Relaxed structures: amorphous Si36Sn12Se52

A learned potential made each cell by melting and quenching, and DFT then relaxed it at 0 K.

A cell of the glass, with its volume free (52 Se, 36 Si and 12 Sn atoms), relaxed in r2SCAN+rVV10:
100
Lattice="14.1161 0 0 0 14.1161 0 0 0 14.1161" pbc="T T T"
Si 8.932 1.705 0.248
Si 8.539 5.93 0.233
Si 5.37 7.347 0.159
Se 12.609 7.256 0.484
Sn 1.404 7.555 0.524
Se 4.234 9.254 0.538
Si 7.966 9.819 0.578
Si 6.758 4.564 0.822
Se 0.154 4.091 0.923
Si 11.718 9.425 0.936
Si 11.978 3.836 1.238
Sn 1.039 11.742 1.458
Se 10.342 0.405 1.567
Si 5.938 10.25 1.797
Se 7.517 2.749 1.935
Si 9.634 8.979 2.022
Se 5.083 12.345 2.037
Se 5.529 6.048 2.073
Se 3.158 3.028 2.228
Si 11.752 5.932 2.232
Se 12.605 11.102 2.222
Si 9.536 6.652 2.295
Se 13.844 0.853 2.45
Si 11.753 1.936 2.56
Si 0.973 2.815 2.632
Se 2.13 10.205 3.469
Se 1.19 6.675 3.753
Si 3.619 11.845 3.817
Se 6.177 9.305 3.894
Si 12.955 6.903 4.005
Se 9.929 10.091 4.003
Se 2.435 13.762 4.121
Se 8.979 6.168 4.488
Se 11.26 2.493 4.64
Sn 12.657 9.587 4.664
Sn 3.716 1.917 4.784
Se 1.038 3.053 4.998
Si 5.454 11.158 5.088
Se 6.894 12.959 5.213
Se 4.773 6.353 5.438
Se 10.67 13.123 5.446
Si 0.87 5.348 5.549
Sn 12.966 0.416 5.59
Sn 6.825 4.563 5.553
Se 12.797 5.656 5.957
Sn 8.827 8.627 6.035
Se 13.96 11.894 6.868
Se 8.591 1.59 7.127
Se 11.437 8.551 7.173
Se 5.494 10.455 7.282
Sn 2.578 12.368 7.328
Sn 10.315 3.797 7.377
Si 6.917 12.268 7.383
Se 1.987 0.921 7.483
Si 4.024 5.882 7.475
Si 10.707 12.282 7.508
Se 1.74 5.901 7.573
Si 12.279 10.594 7.807
Se 8.053 5.58 7.859
Se 8.784 11.153 8.113
Se 4.766 3.808 8.181
Se 12.199 1.443 8.454
Se 6.035 13.799 8.887
Se 4.481 7.529 9.026
Si 7.852 1.135 9.134
Si 6.582 4.614 9.348
Si 11.147 13.7 9.326
Si 1.618 1.333 9.66
Se 11.392 4.786 9.736
Se 1.257 9.809 9.889
Si 13.17 10.452 9.924
Si 2.221 11.923 9.954
Se 0.69 3.382 10.14
Si 12.549 2.977 10.232
Se 7.396 2.849 10.583
Si 5.739 6.469 10.618
Se 9.311 0.076 10.68
Se 3.689 1.527 10.731
Si 12.754 12.639 10.714
Si 0.749 13.59 10.76
Se 7.4 8.01 11.177
Se 11.959 9.013 11.237
Sn 7.285 12.161 11.329
Se 3.932 11.862 11.589
Se 12.063 1.992 12.256
Se 2.204 6.175 12.319
Si 3.443 13.959 12.332
Se 9.824 5.24 12.57
Si 4.435 6.1 12.56
Se 12.135 12.463 12.909
Se 1.237 14.072 12.967
Se 5.406 4.021 13.095
Si 12.589 10.216 13.056
Sn 2.824 2.786 13.407
Se 0.781 9.986 13.39
Si 10.584 3.293 13.528
Si 7.488 7.847 13.485
Se 9.065 11.403 13.51
Sn 7.266 13.703 13.872
Se 4.543 0.715 14.054

A cell of the glass, with its volume free (52 Se, 36 Si and 12 Sn atoms), relaxed in r2SCAN+rVV10:
100
Lattice="13.9108 0 0 0 13.9108 0 0 0 13.9108" pbc="T T T"
Se 1.382 2.196 0.021
Se 6.935 4.796 0.201
Si 5.647 13.085 0.195
Se 7.269 9.985 0.571
Si 9.173 5.175 0.658
Se 0.192 5.74 0.65
Se 9.099 1.507 1.082
Sn 10.396 8.968 1.134
Si 3.281 1.953 1.29
Sn 12.844 0.49 1.681
Se 4.038 8.128 1.727
Se 1.204 12.743 1.79
Si 6.113 9.062 2.227
Sn 5.72 5.079 2.496
Se 11.841 12.089 2.53
Si 5.115 12.938 2.501
Si 2.967 0.035 2.65
Si 3.32 3.952 2.584
Si 1.237 5.182 2.627
Sn 9.114 12.4 2.617
Si 10.235 5.441 2.805
Se 0.373 8.911 2.804
Se 11.575 7.217 2.899
Se 11.448 3.444 3.039
Si 6.9 7.175 3.44
Si 5.455 10.879 3.57
Se 7.367 3.547 3.845
Si 13.558 3.868 3.875
Si 1.405 7.214 3.929
Si 3.547 8.155 3.985
Se 5.799 0.589 4.07
Sn 0.316 11.292 4.051
Se 0.003 1.572 4.244
Si 8.425 5.52 4.246
Se 9.119 10.181 4.314
Si 2.323 1.251 4.592
Se 3.444 10.363 4.681
Se 9.462 0.122 4.819
Se 3.31 3.313 4.806
Si 5.472 7.549 5.238
Si 7.17 11.099 5.167
Si 7.375 13.481 5.416
Si 13.522 4.89 6.009
Sn 11.094 11.491 6.011
Se 1.023 6.69 6.136
Se 11.415 5.76 6.391
Si 7.827 5.787 6.483
Si 6.552 9.254 6.475
Se 5.543 5.747 6.668
Si 2.496 0.478 6.836
Se 8.591 8.035 6.905
Se 11.169 1.995 7.041
Se 12.36 9.256 7.03
Se 3.921 12.62 7.231
Se 7.193 0.797 7.337
Se 0.413 13.743 7.601
Se 0.625 3.616 7.651
Si 10.694 4.118 7.775
Se 8.417 4.155 7.947
Se 9.311 11.87 8.005
Si 13.194 1.796 8.081
Se 3.605 2.046 8.113
Si 5.17 0.328 8.272
Se 5.918 9.703 8.606
Si 7.91 8.598 9.138
Si 11.857 9.594 9.17
Se 2.053 9.843 9.218
Si 9.612 10.157 9.47
Se 11.631 4.824 9.728
Se 4.062 6.904 9.89
Se 12.672 11.708 9.886
Se 12.765 1.32 10.298
Se 7.863 6.782 10.335
Se 5.229 3.693 10.532
Se 5.699 13.761 10.463
Sn 8.477 0.116 10.627
Se 12.603 7.952 10.594
Si 0.808 11.01 10.754
Si 3.156 8.746 10.921
Si 11.356 2.978 10.997
Se 1.356 4.485 11.058
Si 3.607 5.094 11.167
Sn 3.727 1.587 11.394
Se 9.044 2.839 11.4
Se 9.237 10.712 11.643
Se 4.921 9.909 11.739
Se 1.813 12.675 11.854
Si 13.856 9.269 11.972
Sn 11.346 12.172 12.529
Se 1.807 8.174 12.703
Sn 6.834 7.619 12.786
Se 12.054 3.208 13.123
Si 1.594 4.436 13.32
Se 9.727 6.989 13.291
Se 3.719 5.235 13.481
Sn 8.34 13.257 13.513
Si 9.8 3.114 13.624
Sn 3.489 11.242 13.616
Se 12.769 10.144 13.767
Se 5.181 1.568 13.905

A cell of the glass, with its volume free (52 Se, 36 Si and 12 Sn atoms), relaxed in r2SCAN+rVV10:
100
Lattice="13.9671 0 0 0 13.9671 0 0 0 13.9671" pbc="T T T"
Se 8.662 0.561 0.434
Si 5.817 6.175 0.41
Si 0.107 7.404 0.567
Si 10.893 10.978 0.742
Si 9.43 7.309 0.803
Si 2.404 7.776 0.803
Se 0.237 3.755 0.905
Se 5.259 13.152 0.959
Se 3.705 5.895 1.518
Si 13.143 11.134 1.495
Se 7.645 6.192 1.798
Si 9.457 9.478 1.816
Si 11.115 5.856 1.866
Sn 2.406 13.396 1.923
Se 10.378 3.603 1.953
Si 13.491 5.694 2.039
Sn 12.748 1.771 2.2
Si 0.112 9.117 2.246
Se 7.34 10.382 2.171
Se 2.425 9.459 2.371
Se 2.574 1.902 2.98
Se 13.726 12.777 2.952
Sn 6.924 13.852 3.199
Se 6.269 2.497 3.524
Se 10.302 0.283 3.681
Si 9.864 8.942 4.029
Si 10.724 6.766 4.059
Se 5.384 7.265 4.349
Si 4.369 1.635 4.374
Si 7.857 10.073 4.395
Si 13.411 9.034 4.545
Se 4.74 13.405 4.897
Si 11.455 10.241 5.056
Si 10.574 12.419 5.127
Se 9.13 5.555 5.154
Se 12.254 3.235 5.323
Se 2.941 4.861 5.288
Se 12.686 6.95 5.323
Sn 2.047 11.819 5.41
Si 10.944 1.37 5.616
Si 6.114 9.049 5.551
Se 8.342 11.937 5.715
Si 4.713 5.983 6.114
Se 1.062 9.355 6.062
Si 3.506 2.833 6.235
Si 10.416 4.134 6.347
Se 4.308 10.185 6.287
Se 1.41 1.899 6.489
Se 6.49 4.642 6.695
Se 9.201 2.259 6.767
Se 11.726 13.533 6.78
Se 7.356 8.455 7.405
Se 11.183 10.127 7.354
Se 3.773 7.016 7.912
Sn 5.447 11.921 7.969
Se 2.828 12.898 8.069
Se 5.896 1.053 8.166
Se 10.792 5.399 8.273
Se 0.69 5.228 8.363
Sn 12.574 8.068 8.365
Si 4.417 2.84 8.476
Si 1.04 2.942 8.459
Si 5.691 7.802 8.836
Si 6.157 4.385 8.974
Se 12.909 2.333 9.155
Si 12.679 4.611 9.322
Sn 9.799 8.571 9.563
Se 1.628 9.78 9.736
Se 9.017 13.835 9.805
Se 7.985 3.356 9.947
Se 2.723 2.421 9.983
Se 5.444 9.737 10.045
Si 1.971 12.05 10.001
Si 7.184 1.222 10.069
Se 6.5 6.245 10.262
Se 0.083 13.259 10.459
Se 10.822 10.931 10.64
Si 3.402 9.802 11.17
Se 12.319 5.348 11.476
Se 2.787 6.238 11.533
Si 9.34 12.404 11.601
Se 3.464 12.019 11.747
Sn 13.797 7.702 11.753
Se 5.799 0.979 11.864
Se 11.547 2.037 12.26
Sn 0.1 3.224 12.264
Se 7.413 11.533 12.446
Se 9.251 7.739 12.519
Si 3.516 8.031 12.73
Sn 11.475 9.305 12.702
Si 0.095 13.344 12.802
Sn 3.276 4.139 13.283
Se 5.983 4.247 13.25
Se 5.748 8.159 13.262
Sn 9.351 3.273 13.447
Si 6.77 13.537 13.378
Se 1.768 0.713 13.512
Se 0.403 11.172 13.489
Si 10.334 13.02 13.65
Si 12.186 0.436 13.795

A cell of the glass, with its volume free (52 Se, 36 Si and 12 Sn atoms), relaxed in r2SCAN+rVV10:
100
Lattice="13.9871 0 0 0 13.9871 0 0 0 13.9871" pbc="T T T"
Si 9.131 11.65 0.021
Se 1.831 11.367 0.103
Sn 7.554 7.016 0.16
Se 6.071 4.737 0.307
Si 3.379 13.111 0.427
Se 13.55 4 0.504
Si 1.974 1.009 0.707
Se 1.031 7.915 0.692
Si 6.612 12.871 0.806
Si 3.249 7.207 0.859
Si 10.532 10.066 1.061
Si 2.015 9.684 1.765
Se 12.341 11.294 1.76
Se 11.554 1.018 1.921
Se 4.213 9.063 1.882
Se 8.625 13.006 1.88
Sn 9.071 2.261 1.95
Se 2.974 5.348 2.193
Se 4.781 12.719 2.208
Si 13.137 2.526 2.264
Se 9.429 5.241 2.251
Si 5.238 4.918 2.355
Sn 12.075 5.975 2.467
Se 1.156 1.439 2.778
Se 9.605 9.51 3.079
Se 5.471 2.949 3.546
Se 6.089 6.695 3.517
Si 11.47 10.685 3.813
Si 8.029 5.597 4.016
Si 1.142 9.74 3.99
Se 12.679 3.823 4.06
Se 8.856 1.903 4.627
Se 1.251 11.978 4.61
Si 7.324 3.526 4.814
Se 2.434 8.107 4.936
Si 13.014 9.269 4.859
Se 12.435 7.052 4.964
Sn 0.979 5.517 5.155
Se 11.216 12.54 5.156
Se 8.738 7.044 5.629
Sn 4.901 10.282 5.618
Se 6.774 12.267 5.78
Sn 2.89 1.029 6.507
Se 3.176 3.718 6.504
Si 0.859 11.494 6.852
Se 6.722 4.075 7
Si 13.186 9.793 7.126
Si 11.314 11.275 7.102
Se 9.498 9.908 7.19
Se 10.482 4.407 7.336
Si 8.492 5.511 7.305
Si 7.466 11.053 7.538
Se 0.381 1.285 7.688
Se 2.929 10.943 7.656
Sn 11.589 7.326 7.848
Sn 1.701 8.375 7.801
Se 6.088 9.277 7.83
Se 13.912 5.681 7.874
Sn 7.566 0.847 8.002
Si 0.091 13.129 8.409
Se 10.722 0.699 8.583
Se 4.703 0.845 8.623
Si 3.019 4.136 8.736
Si 11.75 12.677 8.946
Se 3.833 6.317 9.01
Se 8.296 6.831 9.189
Se 7.688 12.373 9.428
Si 9.88 3.714 9.491
Si 0.856 4.353 9.532
Si 4.352 2.676 10.031
Sn 4.874 12.135 10.108
Si 11.495 2.235 10.153
Se 1.488 12.683 10.252
Si 13.821 2.416 10.37
Sn 8.047 2.077 10.668
Se 6.078 3.902 10.701
Si 9.719 5.694 10.655
Se 11.838 6.827 10.743
Se 1.525 8.822 10.667
Se 9.482 9.837 10.891
Si 2.706 6.878 10.97
Si 10.987 11.594 10.971
Si 1.22 0.725 11.248
Se 1.227 5.269 11.588
Si 3.338 1.53 11.826
Si 11.265 8.784 11.831
Se 12.824 10.432 11.752
Se 6.179 7.678 11.858
Sn 3.522 10.034 12.074
Se 10.956 2.201 12.406
Si 4.614 13.631 12.42
Se 10.145 13.068 12.513
Si 13.168 2.592 12.71
Se 9.058 5.23 12.705
Si 4.122 7.536 12.691
Se 0.089 0.401 13.331
Se 6.384 0.721 13.489
Se 6.977 10.97 13.546
Se 2.998 2.788 13.724
Se 10.93 8.076 13.979

A cell of the glass, with its volume free (52 Se, 36 Si and 12 Sn atoms), relaxed in r2SCAN+rVV10:
100
Lattice="14.1214 0 0 0 14.1214 0 0 0 14.1214" pbc="T T T"
Sn 7.364 10.484 0.059
Si 9.832 9.487 0.378
Si 1.284 5.914 0.849
Se 0.928 3.659 1.059
Sn 3.904 0.313 1.324
Se 13.641 7.233 1.35
Se 6.603 13.982 1.441
Se 3.38 6.533 1.56
Se 3.587 10.879 1.57
Sn 11.501 1.546 2.024
Si 13.877 12.088 2.13
Se 4.692 2.885 2.203
Se 6.483 8.437 2.228
Se 8.49 3.082 2.262
Se 0.137 0.291 2.42
Si 6.641 1.746 2.608
Si 9.87 10.269 2.559
Sn 9.814 12.961 2.94
Si 1.748 11.163 2.963
Se 11.699 4.714 3.075
Si 4.865 9.818 3.212
Si 7.91 9.628 3.718
Si 12.15 11.925 3.696
Si 3.318 6.377 3.843
Se 11.658 9.665 3.915
Se 1.174 9.209 4.043
Se 4.008 13.986 4.066
Sn 13.333 6.481 4.308
Se 6.312 11.186 4.324
Se 1.653 5.006 4.423
Si 8.686 2.723 4.53
Si 3.318 8.584 4.517
Se 5.365 5.617 4.676
Si 2.256 12.673 4.673
Si 0.393 14.049 4.718
Se 6.918 1.358 4.889
Sn 3.636 2.596 4.906
Se 10.733 1.779 5.083
Si 11.061 4.115 5.157
Se 0.698 2.03 5.496
Se 8.543 8.373 5.517
Se 9.166 12.222 5.63
Se 8.874 4.641 5.7
Se 12.843 12.87 5.714
Si 9.4 10.229 6.614
Se 12.451 4.958 6.692
Se 2.702 11.795 6.688
Si 4.769 6.295 6.794
Se 3.771 8.385 6.801
Sn 3.01 0.245 7.389
Se 11.422 9.673 7.625
Se 3.234 4.81 7.676
Sn 13.112 2.395 7.803
Se 6.151 2.566 7.87
Se 6.696 6.531 8.074
Se 8.169 10.43 8.602
Se 0.707 0.074 8.759
Se 8.881 0.314 9.19
Si 4.62 3.748 9.158
Se 4.685 13.101 9.265
Se 0.347 4.126 9.438
Sn 5.319 9.222 9.457
Si 10.116 9.628 9.507
Si 7.262 1.817 9.727
Si 5.804 5.587 10.006
Se 10.129 7.38 10.048
Se 12.038 12.682 10.137
Se 10.616 3.663 10.256
Si 1.512 1.067 10.618
Si 3.6 2.216 10.642
Si 5.417 0.721 10.684
Se 4.138 7.011 10.652
Si 8.49 3.24 11.138
Si 10.662 11.168 11.25
Si 0.099 2.826 11.272
Si 3.733 12.503 11.339
Si 9.256 0.065 11.47
Se 3.476 10.294 11.502
Si 11.549 0.179 11.699
Si 7.422 5.266 11.717
Si 11.94 2.505 11.795
Si 8.787 7.175 11.884
Se 7.212 8.874 11.906
Se 8.584 12.055 11.872
Se 13.006 8.826 11.995
Se 1.793 13.434 12.099
Se 5.446 13.474 12.536
Se 1.525 6.093 12.678
Se 8.268 1.654 12.814
Se 3.59 2.968 12.813
Si 1.455 3.781 12.944
Sn 12.475 6.213 13.09
Sn 5.024 7.647 13.246
Si 11.639 10.295 13.197
Sn 1.114 9.74 13.33
Se 6.286 5.296 13.653
Se 12.675 13.918 13.663
Se 11.4 3.306 13.831
Se 9.815 7.144 13.999
Si 13.375 11.695 13.981

A cell of the glass, with its volume free (52 Se, 36 Si and 12 Sn atoms), relaxed in r2SCAN+rVV10:
100
Lattice="14.033 0 0 0 14.033 0 0 0 14.033" pbc="T T T"
Si 13.116 9.795 0.047
Si 13.766 6.072 0.271
Si 9.9 9.794 0.411
Se 1.877 6.671 0.675
Si 12.554 11.963 0.726
Se 5.039 4.354 1.006
Si 5.921 10.639 1.042
Si 13.324 0.93 1.151
Si 12.561 7.82 1.334
Se 0.864 2.591 1.44
Se 11.167 3.942 1.41
Si 11.103 1.626 1.542
Se 10.226 7.784 1.45
Se 7.296 1.296 1.575
Si 13.404 4.33 1.734
Se 5.578 8.461 1.68
Se 10.493 11.537 1.78
Se 14.023 13.024 2.169
Si 6.348 3.214 2.486
Si 5.845 12.011 3.038
Se 3.656 12.792 3.096
Se 7.899 4.685 3.266
Si 7.199 13.965 3.429
Se 13.13 7.563 3.609
Si 10.311 1.482 3.739
Si 13.782 5.338 3.815
Si 4.918 8.808 3.822
Se 4.725 2.683 3.994
Se 2.057 5.07 4.04
Se 2.6 8.948 3.999
Si 12.562 1.804 4.31
Se 9.236 13.562 4.421
Si 9.168 3.332 4.635
Se 6.192 10.502 4.743
Se 5.203 6.795 4.828
Se 1.893 1.244 5.009
Se 12.777 11.962 4.99
Si 6.158 1.236 5.054
Si 2.92 6.896 5.099
Si 3.326 13.527 5.264
Si 12.674 3.914 5.384
Se 10.55 4.946 5.508
Si 12.802 0.099 5.841
Si 7.623 2.613 6.249
Se 8.186 7.659 6.605
Sn 1.076 9.577 6.602
Se 5.125 13.95 6.587
Se 9.983 10.596 6.76
Se 2.156 12.313 6.825
Si 0.821 0.212 6.896
Se 6.235 4.327 6.91
Si 11.995 11.666 7.115
Se 2.377 6.901 7.302
Se 13.735 4.164 7.401
Sn 2.404 3.078 7.535
Se 11.968 7.385 7.489
Se 11.278 13.807 7.598
Si 9.978 8.451 7.665
Sn 3.914 9.223 7.655
Se 8.306 1.866 8.332
Sn 11.083 4.707 8.588
Sn 6.58 8.208 8.705
Se 13.433 10.897 8.681
Se 6.964 11.088 8.652
Si 7.162 3.796 8.913
Si 1.08 1.167 8.956
Sn 9.55 11.444 9.538
Sn 12.668 1.916 9.622
Se 8.504 5.401 9.78
Se 9.7 8.757 9.938
Se 3.609 2.634 10.082
Sn 12.572 8.395 10.088
Se 3.429 9.172 10.353
Se 4.975 13.569 10.472
Si 5.551 3.611 10.59
Sn 1.581 13.065 10.584
Si 6.181 11.706 10.719
Se 1.267 6.429 10.977
Se 12.762 13.483 11.12
Se 11.537 5.924 11.249
Se 5.14 5.592 11.68
Si 5.05 9.957 11.706
Sn 9.594 3.852 11.908
Se 13.766 3.103 11.964
Si 13.605 5.38 12.064
Se 6.749 2.466 12.239
Se 7.969 12.151 12.212
Se 6.759 8.557 12.411
Se 0.805 9.76 12.637
Se 11.278 9.85 12.623
Sn 2.403 3.092 12.656
Si 2.317 7.843 12.718
Se 2.11 0.365 12.931
Sn 4.728 13.885 13.167
Si 6.449 4.547 13.251
Si 12.372 13.876 13.305
Se 10.244 0.74 13.59
Si 7.727 10.284 13.596
Se 4.119 11.044 13.618
Se 8.409 5.457 13.711
